Relaxed structures: Cmcm ZrSi2(010) on Fm-3m Cu(111)

5 cells of ZrSi2(010) on 12 of Cu(111), with [101] along [10-1]; the film is strained by +1.0% and −2.8% in the plane and +1.0% along its normal. The learned potential PET-MAD placed the film on the substrate, for up to three pairs of terminations. DFT then relaxed up to 6 Å on each side of the interface, with the rest of the substrate held and the rest of the film rigid, and the same atoms of each slab alone.

The interface (72 Cu, 40 Si and 20 Zr atoms), relaxed in r2SCAN+rVV10:
132
Lattice="5.0479 0 0 -2.5239 13.1148 0 0 0 38.4" pbc="T T F"
Cu 1.262 0.724 6.558
Cu 3.787 0.724 6.558
Cu 0.001 2.909 6.558
Cu 2.524 2.909 6.558
Cu 1.262 5.095 6.558
Cu 3.787 5.095 6.558
Cu 0.001 7.281 6.558
Cu 2.524 7.281 6.558
Cu -1.261 9.467 6.558
Cu 1.262 9.467 6.558
Cu 0.001 11.653 6.558
Cu 2.524 11.653 6.558
Cu 0 1.452 8.585
Cu 2.524 1.452 8.585
Cu 1.262 3.638 8.585
Cu 3.786 3.638 8.585
Cu 0 5.823 8.585
Cu 2.524 5.823 8.585
Cu -1.262 8.009 8.585
Cu 1.262 8.009 8.585
Cu 0 10.195 8.585
Cu 2.524 10.195 8.585
Cu -1.262 12.381 8.585
Cu 1.262 12.381 8.585
Cu 0.005 0.002 10.618
Cu 2.529 0.002 10.618
Cu 1.267 2.188 10.618
Cu 3.791 2.188 10.618
Cu 0.005 4.374 10.618
Cu 2.529 4.374 10.618
Cu -1.257 6.559 10.618
Cu 1.267 6.559 10.618
Cu 0.005 8.745 10.618
Cu 2.529 8.745 10.618
Cu -1.257 10.931 10.618
Cu 1.267 10.931 10.618
Cu 1.252 0.692 12.63
Cu 3.78 0.701 12.628
Cu 0.009 2.91 12.616
Cu 2.528 2.923 12.612
Cu 1.256 5.124 12.657
Cu 3.789 5.134 12.653
Cu 0.021 7.301 12.709
Cu 2.54 7.309 12.703
Cu -1.27 9.467 12.737
Cu 1.253 9.466 12.735
Cu 0 11.628 12.688
Cu 2.527 11.621 12.689
Cu -0.016 1.437 14.621
Cu 2.487 1.461 14.585
Cu 1.259 3.634 14.635
Cu 3.81 3.649 14.606
Cu 2.491 5.818 14.716
Cu -1.266 12.358 14.727
Cu 1.276 12.378 14.7
Cu -0.019 5.804 14.766
Cu -1.186 7.978 14.816
Cu 1.329 7.986 14.833
Cu -0.046 10.187 14.838
Cu 2.478 10.172 14.863
Cu 2.555 0.157 16.627
Cu 3.712 2.195 16.551
Cu 2.576 4.249 16.631
Cu 1.205 2.192 16.664
Cu 0.034 0.131 16.78
Cu 0.05 4.271 16.795
Cu 3.603 6.377 16.848
Cu 1.097 6.492 16.918
Cu 2.896 8.708 16.946
Cu 0.375 8.873 16.943
Cu -1.419 11.07 16.942
Cu 1.084 11.18 16.864
Si -0.41 2.244 18.599
Si -0.536 7.51 18.623
Si 1.992 10.073 18.643
Si 1.892 4.947 18.662
Si -0.632 12.654 18.684
Zr 2.07 2.244 19.453
Zr -0.607 4.899 19.505
Zr 1.98 7.508 19.534
Zr -0.542 10.079 19.536
Zr 1.915 12.699 19.504
Si 0.718 0.931 21.62
Si 3.236 0.93 21.633
Si 0.719 3.551 21.612
Si 3.237 3.551 21.64
Si 0.699 6.177 21.648
Si 3.225 6.175 21.65
Si -1.825 11.415 21.64
Si 0.713 8.799 21.657
Si 3.236 8.792 21.664
Si 0.701 11.419 21.655
Zr 4.495 2.24 23.813
Zr 1.971 4.863 23.813
Zr -0.553 7.486 23.813
Zr 1.971 10.109 23.813
Zr -0.553 12.731 23.813
Si 1.971 2.24 24.633
Si -0.553 4.863 24.633
Si 1.971 7.486 24.633
Si -0.553 10.109 24.633
Si 1.971 12.732 24.633
Si 0.711 0.926 26.17
Si 3.234 3.55 26.17
Si 0.711 6.172 26.17
Si 3.235 8.795 26.17
Si 0.711 11.418 26.17
Zr 3.235 0.928 26.993
Zr 0.711 3.551 26.993
Zr 3.235 6.174 26.993
Zr 0.712 8.797 26.993
Zr -1.813 11.419 26.993
Si 1.974 2.236 29.146
Si 4.498 2.241 29.142
Si -0.55 4.859 29.146
Si 1.974 4.864 29.142
Si -0.55 7.487 29.142
Si 1.974 7.482 29.146
Si -0.55 10.105 29.146
Si 1.974 10.11 29.142
Si -0.55 12.733 29.142
Si 1.974 12.728 29.146
Zr 0.706 0.925 31.264
Zr 3.23 3.548 31.264
Zr 0.706 6.171 31.264
Zr 3.23 8.794 31.264
Zr 0.706 11.417 31.264
Si 3.229 0.924 31.903
Si 0.705 3.547 31.903
Si 3.229 6.17 31.903
Si 0.705 8.793 31.903
Si -1.819 11.416 31.903

The strained slab of Cmcm ZrSi2(010) alone (40 Si and 20 Zr atoms), relaxed in r2SCAN+rVV10:
60
Lattice="5.0479 0 0 -2.5239 13.1148 0 0 0 26.88" pbc="T T F"
Si 4.479 2.243 6.926
Si 1.955 4.866 6.926
Si -0.569 7.489 6.926
Si 1.955 10.112 6.926
Si -0.569 12.735 6.926
Zr 1.955 2.243 7.562
Zr -0.569 4.866 7.562
Zr 1.955 7.489 7.562
Zr -0.569 10.112 7.562
Zr 1.955 12.735 7.562
Si 0.693 0.931 9.701
Si 3.217 0.932 9.7
Si 0.693 3.555 9.7
Si 3.216 3.554 9.701
Si 0.693 6.177 9.701
Si 3.217 6.178 9.7
Si 0.693 8.801 9.7
Si 3.216 8.8 9.701
Si -1.831 11.424 9.7
Si 0.693 11.423 9.701
Zr 4.48 2.244 11.85
Zr 1.957 4.867 11.85
Zr -0.568 7.49 11.85
Zr 1.956 10.113 11.85
Zr -0.568 12.736 11.85
Si 1.957 2.244 12.669
Si -0.567 4.867 12.669
Si 1.957 7.49 12.669
Si -0.567 10.113 12.669
Si 1.957 12.736 12.669
Si 0.696 0.93 14.207
Si 3.22 3.554 14.207
Si 0.696 6.176 14.207
Si 3.22 8.799 14.207
Si 0.696 11.422 14.207
Zr 3.221 0.932 15.03
Zr 0.697 3.555 15.03
Zr 3.221 6.178 15.03
Zr 0.697 8.801 15.03
Zr -1.827 11.424 15.03
Si 1.959 2.24 17.183
Si 4.484 2.245 17.179
Si -0.565 4.863 17.183
Si 1.96 4.868 17.179
Si -0.564 7.491 17.179
Si 1.959 7.486 17.183
Si -0.565 10.109 17.183
Si 1.96 10.114 17.179
Si -0.564 12.737 17.179
Si 1.959 12.732 17.183
Zr 0.692 0.929 19.301
Zr 3.216 3.552 19.301
Zr 0.692 6.175 19.301
Zr 3.215 8.798 19.301
Zr 0.692 11.421 19.301
Si 3.214 0.928 19.94
Si 0.691 3.551 19.94
Si 3.214 6.174 19.94
Si 0.691 8.797 19.94
Si -1.833 11.42 19.94

The interface (72 Cu, 40 Si and 20 Zr atoms), relaxed in r2SCAN+rVV10:
132
Lattice="5.0479 0 0 -2.5239 13.1148 0 0 0 38.4" pbc="T T F"
Cu 1.262 0.724 6.793
Cu 3.787 0.724 6.793
Cu 0.001 2.909 6.793
Cu 2.524 2.909 6.793
Cu 1.262 5.095 6.793
Cu 3.787 5.095 6.793
Cu 0.001 7.281 6.793
Cu 2.524 7.281 6.793
Cu -1.261 9.467 6.793
Cu 1.262 9.467 6.793
Cu 0.001 11.653 6.793
Cu 2.524 11.653 6.793
Cu 0 1.452 8.82
Cu 2.524 1.452 8.82
Cu 1.262 3.638 8.82
Cu 3.786 3.638 8.82
Cu 0 5.823 8.82
Cu 2.524 5.823 8.82
Cu -1.262 8.009 8.82
Cu 1.262 8.009 8.82
Cu 0 10.195 8.82
Cu 2.524 10.195 8.82
Cu -1.262 12.381 8.82
Cu 1.262 12.381 8.82
Cu 0.005 0.002 10.853
Cu 2.529 0.002 10.853
Cu 1.267 2.188 10.853
Cu 3.791 2.188 10.853
Cu 0.005 4.374 10.853
Cu 2.529 4.374 10.853
Cu -1.257 6.559 10.853
Cu 1.267 6.559 10.853
Cu 0.005 8.745 10.853
Cu 2.529 8.745 10.853
Cu -1.257 10.931 10.853
Cu 1.267 10.931 10.853
Cu 1.269 0.708 12.901
Cu 3.795 0.709 12.9
Cu 0.008 2.9 12.884
Cu 2.531 2.903 12.873
Cu 1.271 5.098 12.87
Cu 3.792 5.099 12.87
Cu 0.009 7.313 12.906
Cu 2.534 7.304 12.906
Cu -1.253 9.487 12.921
Cu 1.271 9.486 12.921
Cu 0.009 11.668 12.94
Cu 2.533 11.656 12.945
Cu 0.004 1.421 14.937
Cu 2.529 1.43 14.913
Cu 1.268 3.631 14.905
Cu 3.791 3.631 14.904
Cu 0.004 5.829 14.885
Cu 2.527 5.825 14.901
Cu -1.263 8.034 14.995
Cu 1.276 8.033 14.997
Cu 0.005 10.204 14.991
Cu 2.529 10.18 15.021
Cu 1.278 12.383 15.049
Cu -1.268 12.383 15.051
Cu 1.275 2.184 16.898
Cu 3.781 2.184 16.899
Cu 0.003 4.36 16.947
Cu -1.251 6.514 16.913
Cu 1.256 6.512 16.918
Cu 2.529 4.341 16.954
Cu 2.531 0.005 17.128
Cu 0.004 8.715 17.119
Cu -1.261 10.914 17.063
Cu 1.272 10.913 17.064
Cu 0.006 0.08 17.346
Cu 2.529 8.635 17.353
Si 1.273 4.4 18.996
Si 3.795 4.391 18.998
Si 1.278 1.678 19.148
Si 3.802 1.678 19.15
Si -1.246 7.076 19.154
Si 1.281 7.078 19.157
Si -1.254 9.663 19.166
Si 1.28 9.665 19.169
Si -1.254 12.201 19.164
Si 1.278 12.199 19.164
Zr 0.015 3.066 21.219
Zr 2.538 5.697 21.232
Zr 2.536 0.425 21.282
Zr 0.016 8.335 21.284
Zr 2.538 10.935 21.329
Si 0.012 0.454 22.111
Si 2.538 3.068 22.093
Si 0.016 5.692 22.095
Si 2.541 8.307 22.113
Si 0.014 10.938 22.131
Si 1.276 1.758 23.643
Si 3.8 4.38 23.643
Si 1.276 7.003 23.643
Si -1.248 9.626 23.643
Si 1.276 12.249 23.643
Zr 3.801 1.759 24.465
Zr 1.277 4.382 24.465
Zr -1.247 7.005 24.465
Zr 1.277 9.627 24.465
Zr -1.247 12.251 24.465
Si 0.016 0.445 26.615
Si 2.54 0.448 26.612
Si 0.016 3.071 26.612
Si 2.54 3.067 26.615
Si 0.016 5.69 26.615
Si 2.54 5.694 26.612
Si 0.016 8.316 26.612
Si 2.54 8.313 26.615
Si 0.016 10.936 26.615
Si 2.54 10.939 26.612
Zr 1.275 1.758 28.733
Zr 3.799 4.381 28.733
Zr 1.275 7.004 28.733
Zr -1.249 9.627 28.733
Zr 1.275 12.25 28.733
Si 3.799 1.759 29.663
Si 1.276 4.382 29.663
Si -1.248 7.005 29.663
Si 1.275 9.627 29.663
Si -1.248 12.251 29.663
Si 2.538 0.448 31.343
Si 0.014 3.07 31.343
Si 2.538 5.693 31.343
Si 0.014 8.316 31.343
Si 2.538 10.939 31.343
Zr 0.014 0.447 31.709
Zr 2.538 3.07 31.709
Zr 0.014 5.693 31.709
Zr 2.538 8.316 31.709
Zr 0.014 10.939 31.709

The strained slab of Cmcm ZrSi2(010) alone (40 Si and 20 Zr atoms), relaxed in r2SCAN+rVV10:
60
Lattice="5.0479 0 0 -2.5239 13.1148 0 0 0 25.6" pbc="T T F"
Si 1.277 1.771 6.489
Si 3.805 1.761 6.5
Si 1.277 4.377 6.504
Si 3.804 4.386 6.494
Si -1.247 6.998 6.5
Si 1.28 7.008 6.488
Si -1.248 9.639 6.492
Si 1.281 9.63 6.504
Si -1.248 12.238 6.502
Si 1.283 12.249 6.491
Zr 2.539 0.45 8.728
Zr 0.015 3.074 8.736
Zr 2.539 5.695 8.734
Zr 0.015 8.319 8.73
Zr 2.539 10.941 8.739
Si 0.015 0.45 9.451
Si 2.539 3.072 9.451
Si 0.015 5.696 9.451
Si 2.539 8.318 9.451
Si 0.015 10.942 9.451
Si 1.276 1.761 11.021
Si 3.8 4.384 11.021
Si 1.276 7.007 11.021
Si -1.248 9.63 11.021
Si 1.276 12.253 11.021
Zr 3.801 1.762 11.844
Zr 1.277 4.385 11.844
Zr -1.247 7.008 11.844
Zr 1.277 9.631 11.844
Zr -1.247 12.254 11.844
Si 0.016 0.448 13.993
Si 2.54 0.451 13.991
Si 0.016 3.074 13.991
Si 2.54 3.071 13.993
Si 0.016 5.694 13.993
Si 2.54 5.697 13.991
Si 0.016 8.32 13.991
Si 2.54 8.317 13.993
Si 0.016 10.94 13.993
Si 2.54 10.943 13.991
Zr 1.275 1.761 16.112
Zr 3.799 4.384 16.112
Zr 1.275 7.007 16.112
Zr -1.249 9.63 16.112
Zr 1.275 12.253 16.112
Si 3.8 1.762 17.042
Si 1.276 4.385 17.042
Si -1.248 7.008 17.042
Si 1.276 9.631 17.042
Si -1.248 12.254 17.042
Si 2.538 0.451 18.721
Si 0.014 3.074 18.721
Si 2.538 5.697 18.721
Si 0.014 8.32 18.721
Si 2.538 10.943 18.721
Zr 0.014 0.451 19.088
Zr 2.538 3.074 19.088
Zr 0.014 5.696 19.088
Zr 2.538 8.319 19.088
Zr 0.014 10.942 19.088

The interface (72 Cu, 40 Si and 20 Zr atoms), relaxed in r2SCAN+rVV10:
132
Lattice="5.0479 0 0 -2.5239 13.1148 0 0 0 38.4" pbc="T T F"
Cu 1.262 0.724 6.638
Cu 3.787 0.724 6.638
Cu 0.001 2.909 6.638
Cu 2.524 2.909 6.638
Cu 1.262 5.095 6.638
Cu 3.787 5.095 6.638
Cu 0.001 7.281 6.638
Cu 2.524 7.281 6.638
Cu -1.261 9.467 6.638
Cu 1.262 9.467 6.638
Cu 0.001 11.653 6.638
Cu 2.524 11.653 6.638
Cu 0 1.452 8.665
Cu 2.524 1.452 8.665
Cu 1.262 3.638 8.665
Cu 3.786 3.638 8.665
Cu 0 5.823 8.665
Cu 2.524 5.823 8.665
Cu -1.262 8.009 8.665
Cu 1.262 8.009 8.665
Cu 0 10.195 8.665
Cu 2.524 10.195 8.665
Cu -1.262 12.381 8.665
Cu 1.262 12.381 8.665
Cu 0.005 0.002 10.698
Cu 2.529 0.002 10.698
Cu 1.267 2.188 10.698
Cu 3.791 2.188 10.698
Cu 0.005 4.374 10.698
Cu 2.529 4.374 10.698
Cu -1.257 6.559 10.698
Cu 1.267 6.559 10.698
Cu 0.005 8.745 10.698
Cu 2.529 8.745 10.698
Cu -1.257 10.931 10.698
Cu 1.267 10.931 10.698
Cu 1.266 0.728 12.748
Cu 3.789 0.743 12.739
Cu 0.005 2.92 12.744
Cu 2.526 2.92 12.744
Cu 1.266 5.116 12.742
Cu 3.789 5.102 12.74
Cu -0.005 7.303 12.749
Cu 2.537 7.304 12.746
Cu 1.264 9.506 12.733
Cu -1.258 9.468 12.754
Cu -0.004 11.669 12.755
Cu 2.534 11.67 12.753
Cu 1.261 8.081 14.738
Cu 0.008 1.458 14.789
Cu 2.51 1.458 14.797
Cu 1.26 3.671 14.782
Cu 3.783 3.666 14.793
Cu -0.02 5.849 14.771
Cu 2.541 5.85 14.773
Cu -0.038 10.202 14.798
Cu 2.557 10.199 14.786
Cu 1.26 12.415 14.77
Cu -1.264 7.988 14.891
Cu -1.266 12.366 14.86
Cu 1.265 6.641 16.663
Cu 1.27 10.881 16.667
Cu 1.257 2.273 16.841
Cu 3.786 2.255 16.775
Cu 0.015 4.473 16.844
Cu 2.509 4.474 16.852
Cu 0.03 8.761 16.896
Cu 2.508 8.763 16.895
Cu 0.005 13.097 16.862
Cu 2.525 13.101 16.855
Cu -1.257 10.954 17.337
Cu -1.256 6.574 17.411
Si 3.79 0.919 18.722
Zr 3.779 3.571 19.201
Zr 1.262 6.139 19.197
Zr 1.27 11.409 19.186
Zr 1.271 0.905 19.27
Zr -1.252 8.814 19.286
Si 1.261 3.518 19.93
Si 3.79 6.186 19.877
Si 1.271 8.78 19.87
Si -1.259 11.438 19.949
Si -0.117 2.16 21.307
Si 0.126 12.799 21.314
Si 2.529 4.877 21.436
Si 0.01 7.474 21.446
Si 2.52 10.095 21.452
Zr 2.469 2.258 22.298
Zr 0.001 4.841 22.282
Zr 2.533 7.475 22.291
Zr 0.001 10.135 22.284
Zr 2.587 12.709 22.302
Si 1.266 0.927 24.432
Si 3.79 0.924 24.434
Si 1.266 3.547 24.434
Si 3.79 3.55 24.432
Si 1.266 6.173 24.432
Si 3.79 6.17 24.434
Si -1.258 8.796 24.432
Si 1.266 8.793 24.434
Si -1.258 11.416 24.434
Si 1.266 11.419 24.432
Zr 0.001 2.239 26.582
Zr 2.525 4.862 26.582
Zr 0.001 7.485 26.582
Zr 2.525 10.108 26.582
Zr 0.001 12.731 26.582
Si 2.525 2.239 27.401
Si 0.001 4.862 27.401
Si 2.525 7.485 27.401
Si 0.001 10.108 27.401
Si 2.525 12.731 27.401
Si 1.264 0.925 28.952
Si 3.788 3.548 28.952
Si 1.264 6.171 28.952
Si -1.26 8.794 28.952
Si 1.264 11.417 28.952
Zr 3.79 0.923 29.723
Zr 1.266 3.546 29.723
Zr 3.79 6.169 29.723
Zr 1.266 8.792 29.723
Zr -1.258 11.415 29.723
Si 0.012 2.227 31.907
Si 2.532 2.243 31.91
Si 2.536 4.849 31.907
Si 0.008 4.866 31.91
Si 0.012 7.472 31.907
Si 2.532 7.489 31.91
Si 0.008 10.112 31.91
Si 2.536 10.095 31.907
Si 0.012 12.718 31.907
Si 2.532 12.735 31.91

The strained slab of Cmcm ZrSi2(010) alone (40 Si and 20 Zr atoms), relaxed in r2SCAN+rVV10:
60
Lattice="5.0479 0 0 -2.5239 13.1148 0 0 0 25.6" pbc="T T F"
Zr 1.259 0.975 6.476
Zr 3.78 3.595 6.476
Zr 1.253 6.225 6.466
Zr -1.256 8.841 6.463
Zr 1.263 11.475 6.478
Si 1.257 3.605 6.78
Si -1.262 11.459 6.785
Si 3.783 0.977 7.032
Si 3.778 6.214 7.002
Si 1.266 8.854 6.991
Si 0.032 2.319 8.566
Si 2.486 4.886 8.561
Si 0 7.535 8.592
Si 2.555 10.179 8.56
Si -0.036 12.75 8.567
Zr 2.538 2.276 9.476
Zr -0.02 4.918 9.481
Zr 2.523 7.533 9.473
Zr 0.014 10.151 9.481
Zr 2.506 12.791 9.476
Si 1.26 0.978 11.611
Si 3.784 0.975 11.613
Si 1.26 3.598 11.613
Si 3.784 3.601 11.611
Si 1.26 6.224 11.611
Si 3.784 6.221 11.613
Si -1.264 8.847 11.611
Si 1.26 8.844 11.613
Si -1.264 11.467 11.613
Si 1.26 11.47 11.611
Zr -0.005 2.29 13.761
Zr 2.519 4.912 13.761
Zr -0.005 7.535 13.761
Zr 2.519 10.158 13.761
Zr -0.005 12.781 13.761
Si 2.519 2.29 14.58
Si -0.005 4.913 14.58
Si 2.519 7.535 14.58
Si -0.005 10.159 14.58
Si 2.519 12.781 14.58
Si 1.258 0.976 16.131
Si 3.782 3.599 16.131
Si 1.258 6.222 16.131
Si -1.266 8.845 16.131
Si 1.258 11.468 16.131
Zr 3.784 0.974 16.902
Zr 1.26 3.597 16.902
Zr 3.784 6.22 16.902
Zr 1.26 8.843 16.902
Zr -1.264 11.466 16.902
Si 0.005 2.277 19.085
Si 2.526 2.293 19.089
Si 0.002 4.916 19.089
Si 2.529 4.9 19.085
Si 0.005 7.523 19.085
Si 2.526 7.539 19.089
Si 2.529 10.146 19.085
Si 0.002 10.162 19.089
Si 0.005 12.769 19.085
Si 2.526 12.785 19.089
